Relaxed point defects in Pb2Sb2Te5 (P-3m1)

Each is one defect in a periodic cell, named by the atoms that it adds and removes. Nearby atoms may have rearranged, and its site needn't be the most stable one. Unless it was free, the lattice is the bulk crystal's, which may come from another functional.

Pb in place of one Te atom (Pb15Sb14Te34, charge -2), relaxed in r2SCAN+rVV10:
63
Lattice="-8.8224 7.6404 0 -11.028 -3.8202 0 -2.2056 3.8202 17.8241" pbc="T T T"
Pb -11.031 -1.28 1.99
Pb -6.657 -1.266 1.995
Pb -17.623 2.535 2.029
Pb -13.229 2.516 2.002
Pb -4.432 2.528 2.031
Pb -8.828 2.566 2.039
Pb -11.009 6.385 2.001
Te -15.455 1.311 3.862
Te -11.016 1.263 3.889
Te -6.583 1.264 3.875
Te -2.176 1.282 3.903
Te -17.655 5.095 3.885
Te -13.235 5.109 3.895
Te -8.833 5.077 3.867
Sb -4.432 0.027 5.831
Sb -15.465 3.801 5.828
Sb -11.023 3.826 5.82
Sb -6.631 3.818 5.81
Sb -13.122 -0.066 6.033
Sb -8.929 -0.069 6.042
Sb -8.846 7.77 6.044
Te -13.26 2.561 7.462
Te -8.841 2.554 7.466
Te -4.444 2.569 7.459
Te -15.469 6.369 7.472
Te -11.066 6.373 7.468
Te -6.652 6.354 7.471
Pb -11.05 -1.272 7.925
Te -15.397 1.265 10.3
Te -10.995 1.274 10.28
Te -6.59 1.265 10.297
Te -17.615 5.08 10.288
Te -13.207 5.086 10.297
Te -8.785 5.089 10.295
Te -10.999 8.905 10.297
Sb -13.214 -0.002 11.944
Sb -15.41 3.813 11.944
Sb -11.012 3.83 11.939
Sb -6.598 3.814 11.95
Sb -17.634 7.64 11.944
Sb -8.802 7.633 11.949
Sb -13.243 7.626 11.95
Te -8.822 2.533 13.847
Te -13.228 2.543 13.85
Te -4.406 2.54 13.857
Te -19.854 6.358 13.855
Te -15.449 6.365 13.85
Te -11.039 6.353 13.855
Te -6.618 6.356 13.858
Pb -11.015 1.28 15.866
Pb -17.637 5.097 15.866
Pb -13.238 5.1 15.864
Pb -8.81 5.1 15.862
Pb -4.391 5.088 15.863
Pb -15.429 8.917 15.87
Pb -11.01 8.899 15.863
Te -15.442 3.822 17.784
Te -11.035 3.822 17.774
Te -6.607 3.821 17.782
Te -2.213 3.815 17.772
Te -17.644 7.645 17.784
Te -13.226 7.637 17.786
Te -8.807 7.636 17.764

Sb in place of one Pb atom (Pb31Sb33Te80, charge +1), relaxed in r2SCAN+rVV10:
144
Lattice="17.6448 0 0 8.8224 15.2808 0 0 0 17.8241" pbc="T T T"
Te 4.409 -0.001 0.005
Te 8.819 0.002 0.003
Te 13.231 0 0.003
Te 17.64 7.644 0.005
Te 15.434 11.462 0.002
Te 19.849 11.462 0.002
Te 17.644 0.093 0.096
Te 15.508 3.779 0.093
Te 19.772 3.776 0.091
Pb 4.414 2.546 1.968
Pb 8.813 2.548 1.965
Pb 13.21 2.547 1.967
Sb 17.635 2.546 2.03
Pb 6.607 6.365 1.972
Pb 11.014 6.366 1.97
Pb 15.42 6.374 1.97
Pb 19.849 6.374 1.965
Pb 8.811 10.181 1.969
Pb 13.219 10.184 1.965
Pb 17.635 10.191 1.969
Pb 22.048 10.181 1.965
Pb 11.021 13.992 1.968
Pb 15.434 14.002 1.969
Pb 19.837 14.003 1.969
Pb 24.247 13.991 1.965
Te 2.143 1.312 3.857
Te 6.62 1.279 3.932
Te 11.017 1.28 3.929
Te 15.503 1.316 3.851
Te 17.643 5.021 3.852
Te 4.411 5.101 3.931
Te 8.818 5.099 3.931
Te 13.224 5.102 3.929
Te 6.613 8.918 3.933
Te 11.024 8.92 3.932
Te 15.432 8.929 3.934
Te 19.849 8.925 3.933
Te 8.818 12.733 3.93
Te 13.235 12.734 3.934
Te 17.642 12.741 3.934
Te 22.049 12.733 3.933
Sb 8.806 0.029 5.843
Sb 15.405 11.459 5.844
Sb 19.854 11.457 5.84
Sb 4.405 0 5.871
Sb 13.208 0.001 5.867
Sb 17.632 0.009 5.856
Sb 6.601 3.838 5.859
Sb 11.006 3.836 5.858
Sb 15.418 3.828 5.86
Sb 19.833 3.827 5.86
Sb 8.804 7.648 5.863
Sb 13.205 7.644 5.859
Sb 22.047 7.644 5.86
Sb 17.624 7.659 5.873
Sb 11.003 11.462 5.857
Sb 24.252 11.464 5.86
Te 4.4 2.553 7.47
Te 8.817 2.56 7.476
Te 13.231 2.554 7.469
Te 17.639 2.552 7.472
Te 6.611 6.374 7.48
Te 11.02 6.374 7.479
Te 15.433 6.366 7.471
Te 19.843 6.365 7.472
Te 8.816 10.193 7.478
Te 13.224 10.192 7.475
Te 17.64 10.163 7.463
Te 22.055 10.191 7.476
Te 11.019 14.021 7.471
Te 15.417 14.031 7.469
Te 19.87 14.03 7.464
Te 24.262 14.021 7.471
Te 6.613 1.277 10.348
Te 11.033 1.276 10.349
Te 15.436 8.899 10.348
Te 19.855 8.896 10.346
Te 13.228 12.731 10.347
Te 17.644 12.726 10.336
Te 22.064 12.729 10.347
Te 2.205 1.27 10.351
Te 15.442 1.269 10.351
Te 4.412 5.089 10.356
Te 8.827 5.101 10.367
Te 13.236 5.087 10.359
Te 17.646 5.087 10.351
Te 6.626 8.906 10.367
Te 11.022 8.901 10.37
Te 8.824 12.732 10.356
Sb 0.012 0 11.965
Sb 2.213 3.812 11.966
Sb 6.624 3.811 11.97
Sb 11.049 3.808 11.973
Sb 15.459 3.811 11.966
Sb 4.416 7.632 11.97
Sb 8.835 7.635 11.972
Sb 13.258 7.63 11.972
Sb 17.657 7.634 11.963
Sb 6.628 11.465 11.97
Sb 11.045 11.464 11.97
Sb 15.447 11.454 11.96
Sb 19.863 11.452 11.958
Sb 13.243 15.276 11.962
Sb 17.655 15.279 11.959
Sb 22.07 15.275 11.962
Te 4.405 2.539 13.905
Te 8.82 2.536 13.897
Te 13.24 2.537 13.908
Te 17.644 2.545 13.908
Te 6.586 6.348 13.931
Te 11.051 6.347 13.932
Te 15.447 6.361 13.908
Te 19.842 6.364 13.908
Te 8.821 10.22 13.933
Te 13.235 10.185 13.896
Te 17.64 10.188 13.888
Te 22.051 10.186 13.896
Te 11.028 14.012 13.906
Te 15.44 14.002 13.888
Te 19.844 14.001 13.888
Te 24.256 14.013 13.907
Pb 22.053 12.741 15.849
Pb 2.216 1.275 15.851
Pb 6.622 1.27 15.852
Pb 11.032 1.27 15.852
Pb 15.445 1.276 15.856
Pb 4.398 5.087 15.856
Pb 8.826 5.093 15.854
Pb 13.257 5.09 15.857
Pb 17.652 5.099 15.858
Pb 6.618 8.92 15.853
Pb 11.035 8.919 15.852
Pb 15.449 8.923 15.851
Pb 19.849 8.925 15.851
Pb 13.245 12.74 15.851
Pb 17.649 12.738 15.851
Pb 8.826 12.76 15.858
Te 6.602 3.821 17.822
Te 11.035 3.823 17.818
Te 8.818 7.638 17.819
Te 13.234 7.633 17.819
Te 22.05 7.634 17.817
Te 6.62 11.468 17.818
Te 11.017 11.466 17.816

Te in place of one Pb atom (Pb31Sb32Te81, charge +2), relaxed in r2SCAN+rVV10:
144
Lattice="17.6448 0 0 8.8224 15.2808 0 0 0 17.8241" pbc="T T T"
Te 8.822 0.002 0.009
Te 6.598 3.819 -0.001
Te 8.824 7.633 0
Te 13.236 7.628 -0.001
Te 17.641 7.644 0.014
Te 15.434 11.46 0.009
Te 19.853 11.462 0.009
Te 13.231 15.277 0.01
Te 22.058 15.279 0.01
Te 17.645 0.117 0.123
Te 15.516 3.775 0.115
Te 19.756 3.764 0.117
Pb 4.433 2.549 1.962
Pb 8.815 2.548 1.966
Pb 13.19 2.551 1.959
Pb 6.609 6.365 1.976
Pb 11.016 6.363 1.975
Pb 15.41 6.386 1.969
Pb 19.867 6.386 1.958
Pb 8.812 10.177 1.972
Pb 13.22 10.184 1.967
Pb 17.638 10.195 1.972
Pb 22.05 10.181 1.966
Pb 11.029 13.975 1.964
Pb 15.44 14 1.97
Pb 19.836 14.001 1.972
Pb 24.245 13.967 1.957
Te 17.629 2.543 2.104
Te 2.155 1.303 3.868
Te 6.626 1.278 3.941
Te 11.019 1.279 3.939
Te 15.487 1.303 3.859
Te 17.647 5.029 3.859
Te 4.412 5.1 3.938
Te 8.821 5.097 3.939
Te 13.229 5.099 3.938
Te 6.613 8.916 3.94
Te 11.027 8.919 3.941
Te 15.434 8.933 3.943
Te 19.851 8.926 3.941
Te 8.819 12.73 3.936
Te 13.241 12.732 3.943
Te 17.643 12.742 3.942
Te 22.046 12.731 3.942
Sb 8.81 0.037 5.84
Sb 19.862 11.448 5.836
Sb 15.401 11.451 5.843
Sb 17.637 0.001 5.881
Sb 6.605 3.844 5.862
Sb 11.002 3.841 5.864
Sb 15.409 3.831 5.889
Sb 19.844 3.829 5.885
Sb 8.807 7.648 5.873
Sb 13.198 7.644 5.864
Sb 22.054 7.644 5.864
Sb 17.622 7.659 5.881
Sb 11 11.455 5.86
Sb 24.256 11.458 5.862
Sb 13.238 15.276 5.884
Sb 22.026 15.278 5.883
Te 4.402 2.555 7.481
Te 8.814 2.562 7.482
Te 13.231 2.552 7.483
Te 17.639 2.553 7.495
Te 6.614 6.377 7.49
Te 11.019 6.375 7.492
Te 15.433 6.364 7.482
Te 19.84 6.363 7.483
Te 8.815 10.193 7.488
Te 13.221 10.193 7.48
Te 17.639 10.151 7.472
Te 22.055 10.192 7.481
Te 11.023 14.019 7.482
Te 15.422 14.032 7.475
Te 19.875 14.026 7.473
Te 24.263 14.02 7.478
Te 6.614 1.281 10.347
Te 11.037 1.279 10.347
Te 15.435 8.894 10.347
Te 19.858 8.888 10.345
Te 13.227 12.729 10.344
Te 17.649 12.721 10.332
Te 22.072 12.724 10.345
Te 2.207 1.271 10.353
Te 15.445 1.27 10.353
Te 4.417 5.089 10.361
Te 8.828 5.106 10.37
Te 13.236 5.086 10.363
Te 17.648 5.085 10.353
Te 6.627 8.905 10.368
Te 11.019 8.899 10.373
Te 8.826 12.729 10.361
Sb 0.016 0.001 11.964
Sb 2.211 3.812 11.965
Sb 6.624 3.804 11.97
Sb 11.052 3.804 11.972
Sb 15.461 3.81 11.965
Sb 4.413 7.63 11.971
Sb 8.835 7.635 11.961
Sb 13.262 7.631 11.972
Sb 17.658 7.633 11.961
Sb 19.871 11.445 11.959
Sb 6.628 11.465 11.971
Sb 11.049 11.465 11.97
Sb 15.446 11.451 11.962
Sb 13.246 15.274 11.959
Sb 17.658 15.278 11.958
Sb 22.073 15.273 11.959
Te 4.411 2.537 13.906
Te 8.824 2.532 13.9
Te 13.238 2.536 13.909
Te 17.644 2.546 13.91
Te 6.583 6.343 13.943
Te 11.052 6.345 13.944
Te 15.445 6.364 13.91
Te 19.841 6.366 13.909
Te 8.824 10.228 13.948
Te 13.239 10.183 13.901
Te 17.643 10.189 13.885
Te 22.054 10.182 13.902
Te 11.033 14.008 13.904
Te 15.446 13.998 13.885
Te 19.842 13.996 13.883
Te 24.256 14.013 13.908
Pb 2.225 1.271 15.841
Pb 15.44 1.272 15.848
Pb 22.05 12.74 15.848
Pb 6.628 1.264 15.853
Pb 11.034 1.262 15.852
Pb 4.396 5.085 15.851
Pb 8.826 5.091 15.853
Pb 13.257 5.091 15.851
Pb 17.652 5.106 15.854
Pb 6.622 8.915 15.853
Pb 11.036 8.917 15.854
Pb 15.455 8.925 15.854
Pb 19.846 8.927 15.854
Pb 13.252 12.738 15.851
Pb 17.651 12.737 15.855
Pb 8.83 12.763 15.856
Te 11.037 3.823 17.816
Te 4.409 7.633 17.818
Te 6.625 11.464 17.815
Te 11.016 11.465 17.817

Pb in place of one Sb atom (Pb33Sb31Te80, charge -1), relaxed in r2SCAN+rVV10:
144
Lattice="17.6448 0 0 8.8224 15.2808 0 0 0 17.8241" pbc="T T T"
Te 17.642 -0.002 0.001
Te 17.642 7.64 0.003
Te 15.435 11.463 0.005
Te 19.851 11.463 0.005
Pb 13.206 2.547 1.971
Pb 17.631 2.532 1.998
Pb 4.416 2.556 1.969
Pb 8.808 2.552 1.976
Pb 6.609 6.366 1.979
Pb 11.014 6.36 1.981
Pb 15.418 6.358 1.975
Pb 19.847 6.359 1.974
Pb 8.813 10.167 1.971
Pb 13.212 10.179 1.976
Pb 17.634 10.185 1.973
Pb 22.054 10.179 1.976
Pb 11.005 14.012 2.004
Pb 15.426 14.017 1.975
Pb 19.837 14.017 1.973
Pb 24.26 14.007 1.998
Te 2.252 1.309 3.887
Te 6.622 1.287 3.917
Te 11.007 1.284 3.917
Te 15.385 1.304 3.885
Te 4.413 5.108 3.918
Te 8.814 5.101 3.932
Te 13.212 5.103 3.914
Te 17.638 5.105 3.925
Te 6.608 8.905 3.916
Te 11.021 8.903 3.916
Te 15.433 8.918 3.924
Te 19.842 8.919 3.924
Te 8.817 12.675 3.886
Te 13.234 12.735 3.927
Te 17.637 12.739 3.923
Te 22.04 12.736 3.925
Sb 8.803 0.013 5.853
Pb 17.63 0.007 5.88
Sb 6.589 3.821 5.854
Sb 11.025 3.818 5.855
Sb 15.455 3.829 5.887
Sb 19.807 3.835 5.891
Sb 13.213 7.638 5.852
Sb 17.628 7.648 5.864
Sb 22.049 7.648 5.853
Sb 8.807 7.662 5.856
Sb 11.034 11.486 5.889
Sb 15.425 11.466 5.867
Sb 19.832 11.468 5.865
Sb 24.227 11.496 5.89
Sb 13.203 15.26 5.886
Sb 22.051 15.26 5.886
Te 4.402 2.546 7.483
Te 13.246 2.544 7.484
Te 8.82 2.553 7.474
Te 17.642 2.699 7.542
Te 6.617 6.374 7.474
Te 11.026 6.371 7.475
Te 15.429 6.384 7.478
Te 19.858 6.389 7.477
Te 8.822 10.21 7.486
Te 13.242 10.176 7.479
Te 17.644 10.191 7.482
Te 22.048 10.184 7.478
Te 11.145 13.94 7.537
Te 24.135 13.944 7.543
Te 15.454 14.013 7.479
Te 19.83 14.015 7.477
Te 2.196 1.267 10.328
Te 6.615 1.266 10.339
Te 11.027 1.267 10.339
Te 15.441 1.266 10.328
Te 4.406 5.09 10.338
Te 8.82 5.09 10.335
Te 13.233 5.089 10.338
Te 6.612 8.912 10.338
Te 11.026 8.913 10.338
Te 19.845 8.912 10.348
Te 8.817 12.737 10.332
Te 17.642 5.129 10.357
Te 15.441 8.912 10.35
Te 13.264 12.711 10.359
Te 17.643 12.722 10.35
Te 22.021 12.712 10.356
Sb 2.212 3.821 11.956
Sb 6.628 3.816 11.958
Sb 11.038 3.816 11.959
Sb 15.454 3.82 11.955
Sb 4.421 7.636 11.96
Sb 8.833 7.636 11.958
Sb 13.244 7.637 11.96
Sb 17.656 7.641 11.98
Sb 6.621 11.457 11.957
Sb 11.043 11.458 11.956
Sb 15.455 11.454 11.981
Sb 19.859 11.453 11.98
Sb 8.832 15.277 11.953
Sb 13.245 15.273 11.956
Sb 17.657 15.274 11.961
Sb 22.067 15.271 11.955
Te 4.409 2.543 13.886
Te 8.823 2.538 13.88
Te 13.24 2.542 13.886
Te 17.648 2.543 13.892
Te 6.616 6.363 13.88
Te 11.033 6.367 13.881
Te 15.435 6.364 13.895
Te 19.859 6.363 13.897
Te 8.825 10.187 13.886
Te 13.231 10.181 13.897
Te 17.647 10.187 13.922
Te 22.066 10.179 13.897
Te 11.029 14.005 13.893
Te 15.444 14.012 13.897
Te 19.855 14.01 13.896
Te 24.267 14.005 13.892
Pb 8.829 5.096 15.836
Pb 19.856 8.92 15.849
Pb 2.213 1.279 15.856
Pb 6.619 1.286 15.856
Pb 11.036 1.282 15.854
Pb 15.446 1.278 15.856
Pb 4.42 5.094 15.856
Pb 13.236 5.094 15.854
Pb 17.65 5.098 15.852
Pb 6.632 8.913 15.855
Pb 11.029 8.919 15.856
Pb 15.448 8.92 15.85
Pb 8.83 12.736 15.857
Pb 13.241 12.74 15.853
Pb 17.653 12.736 15.85
Pb 22.066 12.737 15.852
Te 4.408 0.002 17.818
Te 8.816 0.003 17.815
Te 6.628 3.833 17.792
Te 11.014 3.829 17.791
Te 15.437 3.821 17.816
Te 19.844 3.822 17.817
Te 8.821 7.621 17.791
Te 13.232 7.641 17.818
Te 22.051 7.643 17.816
Te 6.615 11.456 17.815
Te 11.029 11.461 17.819
Te 22.054 15.279 17.814

Sb in place of one Te atom (Pb32Sb33Te79, charge -1), relaxed in r2SCAN+rVV10:
144
Lattice="17.6448 0 0 8.8224 15.2808 0 0 0 17.8241" pbc="T T T"
Te 0 0 0.001
Te 4.403 0.003 0.007
Te 8.822 0.001 -0.001
Te 13.242 0.002 0.009
Te 6.608 3.817 0.003
Te 11.033 3.814 0.004
Te 15.441 3.818 0.001
Te 19.845 3.817 0.002
Te 13.245 7.637 0.005
Te 17.643 7.633 0.007
Te 22.046 7.636 0.005
Te 11.029 11.467 0.001
Te 24.26 11.465 0.001
Pb 8.813 2.549 1.973
Pb 17.633 2.54 1.994
Pb 4.383 2.552 2.01
Pb 13.242 2.552 2.009
Pb 15.434 6.341 2.011
Pb 19.839 6.343 2.008
Pb 6.598 6.357 2.006
Pb 11.035 6.353 2.007
Pb 8.816 10.197 2.006
Pb 13.222 10.181 1.974
Pb 17.636 10.181 1.974
Pb 22.05 10.183 1.972
Pb 11.002 14.014 2.011
Pb 15.428 14.005 1.973
Pb 19.844 14.006 1.973
Pb 24.271 14.013 2.009
Te 2.199 1.279 3.941
Te 6.613 1.277 3.927
Te 11.028 1.277 3.927
Te 15.445 1.278 3.943
Te 4.439 5.113 3.91
Te 8.822 5.092 3.934
Te 13.209 5.11 3.911
Te 17.646 5.087 3.946
Te 6.605 8.923 3.935
Te 11.033 8.921 3.936
Te 15.439 8.913 3.928
Te 19.848 8.915 3.927
Te 8.824 12.699 3.906
Te 13.232 12.74 3.928
Te 17.644 12.737 3.915
Te 22.056 12.74 3.927
Sb 8.805 7.645 5.848
Sb 4.385 0.012 5.868
Sb 8.804 0.009 5.865
Sb 13.229 0.015 5.869
Sb 6.58 3.825 5.858
Sb 11.034 3.826 5.857
Sb 13.23 7.625 5.857
Sb 17.63 7.634 5.87
Sb 22.031 7.629 5.859
Sb 11.002 11.48 5.858
Sb 15.421 11.464 5.865
Sb 19.837 11.467 5.864
Sb 24.257 11.485 5.858
Sb 17.631 0.124 6.008
Sb 15.534 3.765 6.003
Sb 19.734 3.769 6.003
Te 4.402 2.545 7.498
Te 13.236 2.546 7.497
Te 8.82 2.551 7.465
Te 6.611 6.37 7.47
Te 11.026 6.369 7.469
Te 15.448 6.368 7.5
Te 19.837 6.37 7.5
Te 8.817 10.194 7.47
Te 13.23 10.189 7.467
Te 17.642 10.191 7.475
Te 22.053 10.193 7.464
Te 11.031 14.022 7.5
Te 15.435 14.01 7.474
Te 19.848 14.013 7.474
Te 24.254 14.024 7.499
Sb 17.638 2.55 7.687
Te 2.211 1.266 10.337
Te 15.433 1.264 10.338
Te 17.646 5.094 10.336
Te 6.627 1.263 10.355
Te 11.024 1.265 10.354
Te 4.419 5.09 10.354
Te 8.826 5.087 10.351
Te 13.231 5.092 10.351
Te 6.621 8.908 10.354
Te 11.029 8.908 10.351
Te 15.438 8.917 10.353
Te 19.855 8.913 10.353
Te 8.826 12.724 10.356
Te 13.24 12.724 10.354
Te 17.649 12.727 10.364
Te 22.057 12.724 10.354
Sb 2.22 3.816 11.958
Sb 6.637 3.812 11.975
Sb 11.036 3.813 11.974
Sb 15.448 3.816 11.957
Sb 4.43 7.639 11.975
Sb 8.837 7.633 11.973
Sb 13.243 7.64 11.974
Sb 17.655 7.644 11.96
Sb 6.63 11.448 11.977
Sb 11.045 11.447 11.976
Sb 15.452 11.455 11.979
Sb 19.867 11.452 11.978
Sb 8.834 15.273 11.959
Sb 13.255 15.268 11.963
Sb 17.661 15.275 11.98
Sb 22.061 15.268 11.964
Te 4.405 2.542 13.89
Te 8.822 2.54 13.901
Te 13.238 2.543 13.893
Te 17.643 2.543 13.889
Te 6.615 6.359 13.894
Te 11.029 6.36 13.894
Te 15.438 6.359 13.891
Te 19.848 6.36 13.89
Te 8.822 10.18 13.897
Te 13.232 10.183 13.902
Te 17.647 10.181 13.904
Te 22.058 10.182 13.901
Te 11.022 14.005 13.89
Te 15.435 14.008 13.905
Te 19.854 14.004 13.903
Te 24.264 14.007 13.892
Pb 17.649 12.737 15.85
Pb 2.21 1.277 15.858
Pb 6.614 1.284 15.866
Pb 11.042 1.281 15.864
Pb 15.446 1.278 15.858
Pb 4.417 5.098 15.859
Pb 8.828 5.105 15.885
Pb 13.237 5.098 15.859
Pb 17.65 5.097 15.857
Pb 6.632 8.908 15.885
Pb 11.026 8.911 15.886
Pb 15.444 8.909 15.864
Pb 19.859 8.907 15.864
Pb 8.828 12.733 15.859
Pb 13.231 12.742 15.863
Pb 22.071 12.741 15.865
Te 8.826 7.636 17.791
Te 15.439 11.462 17.822
Te 19.848 11.462 17.822
